Relaxed structures: amorphous Ge20Te67Se13

A learned potential made each cell by melting and quenching, and DFT then relaxed it at 0 K.

A cell of the glass, with its volume free (20 Ge, 13 Se and 67 Te atoms), relaxed in r2SCAN+rVV10:
100
Lattice="15.1665 0 0 0 15.1665 0 0 0 15.1665" pbc="T T T"
Te 2.691 12.613 0.099
Te 6.245 2.304 0.192
Te 4.437 0.187 0.354
Ge 12.386 1.516 0.446
Ge 3.194 5.046 0.397
Ge 12.546 11.37 0.371
Ge 5.254 11.981 0.427
Te 13.983 9.141 0.541
Te 14.268 14.794 0.587
Te 1.981 2.769 0.741
Te 7.161 5.908 0.928
Te 3.347 8.898 1.513
Se 5.678 10.056 1.805
Te 6.343 13.868 1.897
Te 11.495 6.253 2.298
Te 9.415 0.69 2.409
Te 4.233 6.094 2.614
Te 12.659 12.746 2.596
Te 1.744 12.673 2.676
Ge 13.595 7.756 2.803
Te 11.859 1.928 3
Te 8.354 11.731 2.957
Te 0.159 5.846 3.18
Te 4.804 3.289 3.403
Te 8.814 7.871 3.648
Te 11.309 10.49 3.728
Te 2.013 9.651 3.908
Te 2.641 0.17 3.991
Te 8.841 3.862 4.017
Te 14.998 0.415 4.071
Te 6.307 8.493 4.65
Te 13.458 9.114 5.027
Te 2.578 2.898 5.126
Ge 7.202 10.957 5.117
Ge 6.666 3.284 5.237
Te 1.4 7.254 5.303
Ge 9.352 6.016 5.444
Se 6.597 0.928 5.535
Te 5.141 12.518 5.52
Te 10.559 14.275 5.459
Te 14.747 2.427 5.935
Te 11.879 5.434 5.932
Ge 10.778 11.727 6.088
Te 14.016 13.255 6.1
Te 10.892 2.946 6.796
Te 1.409 12.362 6.978
Te 8.747 10.611 7.226
Ge 6.431 4.435 7.425
Se 12.616 11.478 7.53
Te 3.946 5.097 7.648
Te 8.086 6.386 7.699
Ge 6.429 0.817 7.905
Te 5.739 9.331 7.868
Te 2.32 8.868 8.104
Te 10.097 14.87 8.098
Te 4.742 11.988 8.226
Te 0.085 0.741 8.317
Te 14.81 8.262 8.444
Te 3.976 0.211 8.533
Se 7.685 14.068 8.515
Se 14.113 4.479 8.623
Se 11.698 7.967 8.812
Se 7.207 2.798 8.969
Ge 12.108 3.206 9.112
Ge 3.653 7.011 9.471
Te 0.255 12.137 9.543
Te 0.819 3.096 9.67
Ge 10.664 9.831 10.139
Se 12.712 1.123 10.163
Te 5.612 8.423 10.513
Te 10.386 4.412 10.691
Ge 11.497 6.755 10.847
Te 0.946 14.412 10.923
Ge 14.559 8.79 11.007
Ge 4.591 0.009 11.086
Se 2.424 5.831 11.161
Te 12.908 10.72 11.534
Se 6.843 0.609 11.679
Te 10.345 13.6 11.717
Te 10.588 1.213 11.809
Se 9.849 8.132 11.837
Te 3.806 12.78 11.823
Te 1.598 9.769 11.987
Te 13.764 6.556 12.109
Se 3.481 1.831 12.174
Se 6.186 4.625 12.185
Ge 5.725 2.379 12.827
Ge 2.456 7.514 12.842
Te 6.145 11.901 13.102
Te 0.488 2.829 13.589
Te 4.88 8.037 13.665
Te 13.851 12.876 13.791
Ge 5.317 5.525 14.245
Te 9.171 5.524 14.2
Te 9.498 13.341 14.354
Te 13.245 3.73 14.51
Te 10.143 10.654 14.728
Te 9.828 1.474 14.865
Te 11.169 7.351 14.903
Te 1.211 6.62 14.955

A cell of the glass, with its volume free (20 Ge, 13 Se and 67 Te atoms), relaxed in r2SCAN+rVV10:
100
Lattice="15.1671 0 0 0 15.1671 0 0 0 15.1671" pbc="T T T"
Te 12.394 7.493 0.338
Ge 7.517 6.08 0.509
Te 1.864 9.66 1.047
Te 6.535 11.649 1.142
Ge 8.243 13.752 1.194
Te 3.145 2.804 1.253
Te 2.856 14.239 1.336
Te 12.922 10.135 1.391
Se 9.354 5.181 1.72
Te 5.503 7.248 1.695
Te 7.043 0.766 2.055
Te 1.193 7.102 2.128
Se 9.034 9.244 2.388
Te 10.498 13.204 2.429
Te 14.666 4.141 2.792
Te 14.289 12.566 2.761
Te 1.156 1.866 2.904
Ge 8.416 3.273 2.993
Te 12.303 6.719 2.969
Te 10.948 2.32 3.211
Ge 6.997 8.518 3.38
Te 1.548 10.879 3.521
Te 4.858 4.04 3.67
Te 3.184 13.233 3.869
Te 14.564 8.074 4.002
Te 5.621 10.631 4.046
Ge 10.169 0.016 4.131
Te 10.184 9.266 4.705
Te 7.633 0.094 4.783
Te 13.037 11.484 5.18
Te 4.139 1.924 5.377
Te 13.901 3.878 5.49
Ge 5.014 5.892 5.542
Te 7.395 7.048 5.478
Te 2.991 7.54 5.713
Te 9.263 11.58 5.943
Se 11.674 14.822 5.954
Te 10.207 3.658 6.263
Ge 6.49 2.835 6.407
Te 5.057 9.392 6.591
Te 3.513 11.781 7.019
Te 14.652 12.771 7.031
Te 0.852 3.775 7.205
Te 12.268 8.728 7.343
Ge 10.618 1.255 7.416
Te 0.433 1.08 7.65
Se 5.493 4.791 7.588
Ge 5.878 13.01 7.739
Te 2.906 14.946 7.665
Te 8.521 14.899 7.843
Te 7.503 10.79 7.967
Te 9.284 5.353 8.332
Te 0.553 10.723 8.507
Te 6.771 1.667 8.85
Ge 11.336 6.869 8.951
Te 1.082 7.308 8.998
Se 12.899 5.127 9.338
Se 11.969 1.391 9.401
Ge 11.748 10.132 9.522
Se 10.402 12.099 9.469
Te 3.664 6.267 9.816
Te 7.117 7.428 10.05
Se 3.672 10.101 10.273
Se 5.437 13.546 10.265
Ge 13.926 10.871 10.437
Ge 3.108 14.763 10.402
Te 1.922 3.594 10.585
Te 4.295 2.076 10.712
Se 10.756 8.319 10.776
Te 14.623 6.228 10.938
Te 14.005 13.38 11.069
Te 15.116 1.704 11.165
Te 6.255 5.122 11.181
Te 10.44 0.515 11.253
Ge 11.437 13.248 11.309
Te 9.196 3.914 11.481
Ge 5.014 11.543 11.604
Ge 3.544 8.145 11.662
Se 7.27 10.913 12.002
Ge 7.079 8.546 12.412
Te 11.908 4.39 12.518
Te 14.003 9.546 12.684
Te 1.466 7.744 13.223
Se 3.507 11.886 13.413
Se 5.021 8.14 13.503
Te 10.865 11.942 13.548
Ge 0.107 2.146 13.723
Te 8.299 2.577 13.742
Te 8.482 14.004 13.748
Te 5.889 15.154 13.789
Te 2.575 1.399 14.032
Te 8.894 7.634 14.054
Ge 13.359 11.479 14.333
Te 2.559 5.438 14.48
Te 15.018 4.628 14.622
Te 6.203 4.054 14.706
Te 13.337 0.809 14.881
Te 11.952 3.299 15.02
Ge 4.766 13.138 15.021
Te 0.111 13.072 15.068

A cell of the glass, with its volume free (20 Ge, 13 Se and 67 Te atoms), relaxed in r2SCAN+rVV10:
100
Lattice="15.1101 0 0 0 15.1101 0 0 0 15.1101" pbc="T T T"
Te 5.849 2.817 0.07
Te 0.003 5.64 0.323
Te 12.865 9.311 0.397
Te 6.154 10.468 0.426
Te 10.443 7.991 0.575
Te 12.742 4.275 0.69
Te 3.181 7.466 0.793
Ge 3.586 10.109 0.849
Ge 7.95 14.096 1.201
Ge 7.04 4.771 1.266
Se 9.361 4.401 1.615
Te 12.076 14.168 1.882
Te 2.956 2.534 2.002
Te 0.971 14.278 2.681
Te 11.917 6.817 2.938
Te 13.132 11.897 2.935
Te 2.155 10.661 2.989
Te 8.649 12.154 3.043
Te 3.827 14.555 2.972
Te 6.941 0.452 3.072
Te 5.625 6.032 3.119
Ge 9.69 2.729 3.495
Te 0.676 2.442 3.656
Te 10.819 10.456 3.819
Te 0.658 5.18 4.126
Se 12.024 3.506 4.186
Te 2.778 8.174 4.27
Te 4.312 12.081 4.405
Ge 10.073 6.548 4.745
Te 8.205 8.493 4.831
Ge 8.629 14.229 4.878
Te 13.382 14.911 4.982
Ge 6.519 4.784 5.17
Se 8.943 4.398 5.307
Te 5.234 2.521 5.451
Te 2.786 5.433 5.861
Te 13.105 8.576 5.877
Ge 12.479 2.025 5.954
Te 6.696 12.732 6.141
Te 2.808 14.427 6.24
Te 4.396 9.185 6.537
Te 7.519 1.715 6.802
Te 10.43 11.74 6.811
Te 11.512 6.573 6.904
Ge 11.833 14.163 7.043
Se 14.103 3.201 7.267
Te 8.706 9.394 7.335
Se 10.799 1.225 7.476
Te 6.207 5.941 7.463
Te 1.885 9.881 7.478
Te 1.212 6.64 7.92
Te 2.5 1.388 8.061
Te 12.893 10.123 8.229
Te 2.326 12.561 8.336
Te 6.233 14.265 8.456
Ge 15.077 1.487 8.626
Ge 7.208 3.715 8.561
Te 13.956 14.179 8.774
Se 9.526 3.819 9.14
Te 5.549 9.791 9.265
Ge 4.808 12.229 9.363
Te 9.594 12.515 9.434
Te 3.157 7.166 9.999
Te 14.34 8.393 10.006
Te 5.51 3.47 10.542
Te 12.757 4.198 10.773
Te 7.193 6.62 11.036
Te 11.883 11.756 11.038
Ge 9.313 5.146 11.106
Te 8.994 8.814 11.148
Te 1.129 10.165 11.055
Te 10.658 0.511 11.168
Te 0.127 2.224 11.176
Te 11.327 6.76 11.242
Ge 13.136 14.152 11.436
Te 6.425 0.91 11.48
Se 4.383 12.335 11.705
Te 1.592 14.902 11.728
Te 1.74 5.836 11.942
Ge 4.216 14.661 12.257
Se 4.566 8.417 12.389
Te 7.722 13.039 12.393
Ge 11.421 2.731 12.458
Te 14.463 11.404 12.77
Se 9.356 3.756 13.047
Ge 2.091 8.591 13.303
Ge 9.876 14.267 13.357
Te 3.919 4.339 13.57
Te 9.07 9.74 13.737
Te 14.292 7.704 13.756
Ge 4.933 6.747 14.061
Se 2.147 10.915 14.284
Te 12.868 1.888 14.428
Te 11.652 12.745 14.504
Te 1.765 1.963 14.701
Ge 6.424 12.954 14.702
Se 4.462 14.324 14.655
Se 7.179 6.656 14.861
Se 9.177 0.62 15.108
Te 0.882 14.4 15.06

A cell of the glass, with its volume free (20 Ge, 13 Se and 67 Te atoms), relaxed in r2SCAN+rVV10:
100
Lattice="15.1156 0 0 0 15.1156 0 0 0 15.1156" pbc="T T T"
Ge 3.176 0.447 0.06
Ge 9.294 2.75 0.242
Te 9.3 7.939 0.281
Ge 15.106 10.764 0.402
Ge 6.401 10.745 0.733
Te 9.067 10.598 0.826
Te 14.892 4.04 0.892
Te 13.128 9.176 1.095
Te 2.129 7.363 1.213
Te 5.322 14.586 1.221
Se 1.269 0.282 1.489
Ge 3.896 3.69 1.625
Te 6.021 5.192 1.706
Se 12.803 0.879 1.771
Ge 4.87 7.686 1.943
Ge 1.821 4.934 2.197
Se 1.522 11.114 2.228
Te 9.787 13.637 2.556
Te 9.113 2.775 2.827
Te 9.598 6.942 2.845
Ge 13.933 2.68 2.874
Te 12.54 11.231 2.97
Te 12.367 6.471 3.132
Te 5.32 11.157 3.066
Ge 10.855 0.826 3.151
Se 4.427 2.035 3.282
Ge 2.346 0.834 3.515
Te 6.512 8.846 3.956
Ge 14.988 11.104 3.973
Te 2.57 8.03 4.309
Te 7.79 14.151 4.359
Te 12.497 4.097 4.531
Te 3.088 13.663 4.505
Te 0.556 2.199 4.832
Te 1.68 5.364 4.772
Te 9.018 10.049 4.854
Te 15.001 8.816 5.261
Te 15.067 13.213 5.528
Te 11.863 0.828 5.571
Te 5.1 4.954 5.736
Te 12.171 9.781 5.695
Te 12.255 13.098 5.737
Se 9.616 5.364 5.784
Te 4.973 14.889 6.229
Te 8.758 12.513 6.375
Te 7.551 3.972 6.525
Te 8.722 7.624 6.942
Te 5.555 12.07 7.266
Te 4.485 7.081 7.429
Te 3.074 10.862 7.365
Se 9.337 0.662 7.458
Te 3.068 1.775 7.491
Te 13.557 6.045 7.673
Te 12.134 8.333 8.268
Te 6.979 1.101 8.497
Te 7.372 9.854 8.603
Te 0.907 3.224 8.731
Te 11.912 4.091 8.84
Te 13.07 14.984 8.758
Te 1.966 14.486 8.877
Te 8.387 5.791 9.237
Ge 10.776 1.234 9.439
Ge 5.679 6.16 9.577
Te 13.951 10.224 9.559
Te 11.311 11.456 9.662
Ge 0.108 0.896 9.903
Ge 2.505 10.883 9.904
Te 1.505 8.471 10.029
Te 5.987 14.121 10.064
Ge 9.421 9.664 10.424
Te 4.951 3.81 10.543
Te 0.644 12.503 10.702
Ge 6.084 9.699 10.921
Te 2.313 4.247 11.015
Te 9.688 14.278 11.089
Te 13.192 3.801 11.269
Te 9.784 7.092 11.345
Se 4.356 11.31 11.338
Se 5.216 7.547 11.454
Te 8.9 3.265 11.756
Te 13.229 8.27 12.204
Te 5.709 0.623 12.302
Te 7.963 10.563 12.47
Te 12.066 14.792 12.486
Te 0.243 0.943 12.585
Ge 8.288 0.865 12.58
Ge 0.712 8.343 12.582
Ge 11.252 4.85 12.801
Te 12.6 12.087 12.811
Te 2.324 14.239 13.074
Te 1.861 6.24 13.639
Se 1.545 10.259 13.763
Te 7.534 4.231 14.086
Te 12.88 6.429 14.24
Te 5.981 12.834 14.295
Se 3.616 2.74 14.582
Se 11.501 3.34 14.718
Se 8.87 0.462 14.825
Se 5.484 8.745 14.949
Te 13.924 13.033 15.114

A cell of the glass, with its volume free (20 Ge, 13 Se and 67 Te atoms), relaxed in r2SCAN+rVV10:
100
Lattice="15.1001 0 0 0 15.1001 0 0 0 15.1001" pbc="T T T"
Te 7.1 2.275 0.068
Te 5.713 13.904 0.075
Ge 0.456 6.751 0.334
Te 14.125 13.559 0.293
Ge 9.603 1.516 0.436
Te 3.334 2.244 0.552
Se 4.446 7.489 0.613
Te 12.891 6.634 0.882
Te 7.24 9.973 1.21
Te 0.858 9.308 1.344
Te 8.326 6.254 1.376
Te 10.704 12.56 1.47
Te 2.719 14.813 1.844
Ge 7.348 3.911 2.082
Se 1.317 5.21 2.108
Ge 3.301 8.971 2.142
Ge 0.278 1.621 2.41
Te 8.181 12.225 2.475
Te 9.767 0.529 2.834
Te 4.369 11.254 2.841
Ge 4.041 2.689 2.997
Se 5.312 4.71 3.098
Te 12.918 2.928 3.241
Te 10.898 8.832 3.275
Te 12.647 5.752 3.522
Te 12.168 11.249 3.498
Te 1.851 12.356 3.608
Te 14.264 14.612 3.748
Te 5.456 0.62 3.881
Te 8.947 2.993 3.899
Ge 1.342 6.5 4.02
Se 3.454 7.693 4.189
Te 14.769 8.611 4.175
Te 1.88 2.436 4.575
Te 7.194 8.125 4.88
Te 9.446 9.467 5.691
Ge 12.702 2.358 5.818
Te 1.131 4.877 6.095
Te 8.418 14.018 6.066
Se 10.59 1.344 6.29
Ge 1.614 9.353 6.292
Te 2.279 13.092 6.326
Te 14.414 0.462 6.424
Te 4.696 1.183 6.452
Te 13.291 8.441 6.654
Te 6.312 12.339 6.654
Te 4.532 5.441 6.815
Te 12.612 4.701 7.04
Te 9.862 5.171 7.048
Te 0.15 11.424 7.105
Te 6.877 2.534 7.433
Te 6.943 6.747 7.354
Te 4.117 9.74 7.351
Te 0.536 7.416 7.908
Te 11.731 12.88 8.003
Te 7.739 10.469 8.195
Ge 7.887 0.271 8.261
Ge 11.356 0.374 8.377
Se 13.324 1.399 9.098
Te 3.472 6.679 9.057
Te 6.11 13.974 9.538
Ge 9.524 5.477 9.645
Te 9.818 11.82 9.641
Se 0.253 3.916 9.734
Te 2.776 13.235 9.657
Te 3.927 2.392 9.803
Se 9.573 0.801 9.875
Te 12.136 8.142 9.879
Te 3.578 10.595 9.898
Ge 2.512 4.523 10.202
Te 7.068 4.69 10.248
Te 9.421 8.019 10.317
Te 14.132 10.975 10.271
Te 11.348 4.186 10.949
Te 0.347 13.323 11.053
Te 6.402 0.677 11.655
Ge 0.275 2.656 11.789
Te 2.497 1.188 11.896
Te 13.188 1.193 12.037
Te 13.113 6.683 12.028
Te 12.254 12.089 12.003
Se 5.991 8.389 12.127
Se 2.251 7.622 12.311
Ge 6.574 6.095 12.428
Se 7.485 11.771 12.546
Ge 2.524 5.235 12.563
Ge 9.503 3.645 12.901
Te 14.391 8.897 13.266
Ge 7.515 14.054 13.275
Se 0.542 4.328 13.569
Ge 4.106 8.5 13.579
Te 4.825 4.535 13.678
Te 8.891 6.265 13.74
Se 3.767 10.82 13.76
Te 10.028 14.66 13.814
Te 12.086 10.143 14.059
Ge 6.016 11.447 14.431
Te 1.655 13.671 14.664
Te 13.236 1.057 14.9
Te 11.158 3.558 15.07

A cell of the glass, with its volume free (20 Ge, 13 Se and 67 Te atoms), relaxed in r2SCAN+rVV10:
100
Lattice="15.1644 0 0 0 15.1644 0 0 0 15.1644" pbc="T T T"
Se 11.013 10.286 0.048
Se 3.49 3.624 0.198
Te 11.379 14.569 0.17
Te 15.1 5.014 0.274
Ge 9.982 12.377 0.585
Te 11.037 5.943 0.854
Ge 3.986 5.735 1.178
Te 1.973 0.075 1.298
Te 6.125 11.137 1.409
Ge 1.296 12.67 1.362
Ge 5.702 13.859 1.561
Ge 6.537 7.908 1.761
Te 13.845 12.544 1.94
Te 10.57 1.163 2.238
Te 13.109 2.284 2.377
Te 6.081 5.353 2.572
Se 2.147 6.543 2.552
Te 12.872 6.793 2.675
Se 9.744 12.327 2.983
Te 7.724 14.757 3.135
Ge 7.902 10.859 3.339
Te 2.609 11.664 3.412
Te 5.919 1.69 3.491
Te 8.626 8.266 3.581
Te 14.507 10.234 3.746
Te 4.011 14.042 3.771
Te 9.628 3.941 3.923
Te 0.604 3.962 3.963
Te 1.846 1.487 4.2
Ge 11.886 5.195 4.479
Ge 2.979 7.022 4.778
Te 4.628 9.045 4.973
Te 13.386 3.031 5.147
Te 0.498 7.847 5.453
Te 6.801 11.647 5.593
Te 0.079 12.099 5.622
Ge 6.95 8.049 5.711
Te 5.623 1.937 6.249
Se 3.198 5.086 6.151
Te 11.371 7.022 6.257
Te 9.127 14.18 6.312
Se 7.02 5.759 6.403
Te 9.584 3.312 6.682
Te 11.021 0.978 7.02
Te 2.38 1.518 6.977
Te 12.754 12.199 7.074
Te 14.905 0.463 7.362
Se 14.554 4.64 7.409
Te 8.039 9.753 7.385
Ge 6.552 14.734 7.391
Te 3.106 13.542 7.584
Ge 4.963 5.614 7.66
Te 0.969 8.923 7.944
Ge 12.875 6.053 8.16
Te 3.832 10.865 8.334
Te 9.768 12.578 8.799
Te 13.461 8.579 8.851
Te 8.75 7.056 8.991
Se 4.63 7.585 8.968
Te 13.686 2.159 9.195
Te 7.598 1.229 9.273
Te 4.975 3.581 9.314
Te 14.03 12.65 9.462
Te 2.251 4.049 9.914
Te 2.768 14.84 10.033
Ge 10.138 15.031 9.985
Te 11.79 4.919 10.239
Ge 6.526 7.309 10.415
Se 6.168 12.78 10.583
Te 10.713 7.864 10.812
Te 2.628 10.739 10.835
Te 12.773 0.218 11.143
Te 14.567 5.356 11.135
Te 10.323 10.811 11.225
Ge 6.94 14.923 11.33
Ge 12.956 11.106 11.354
Ge 3.919 12.918 11.376
Te 14.083 8.716 11.818
Se 6.561 9.207 11.834
Te 2.368 5.881 12.001
Se 6.416 5.58 12.068
Te 1.233 1.795 12.573
Te 9.581 3.571 12.612
Te 9.198 14.578 12.576
Te 5.287 1.218 12.758
Te 12.135 2.485 12.988
Se 13.397 12.641 13.158
Ge 6.399 7.494 13.51
Ge 1.714 4.072 13.808
Te 12.931 5.509 13.779
Te 3.765 13.467 13.882
Te 2.01 11.277 14.398
Te 7.758 12.503 14.382
Te 15.054 0.753 14.722
Te 4.08 7.823 14.743
Te 14.652 8.986 14.796
Te 8.058 3.724 14.913
Te 6.881 1.235 15.047
Ge 13.224 11.086 14.967
Se 8.16 7.591 15.052
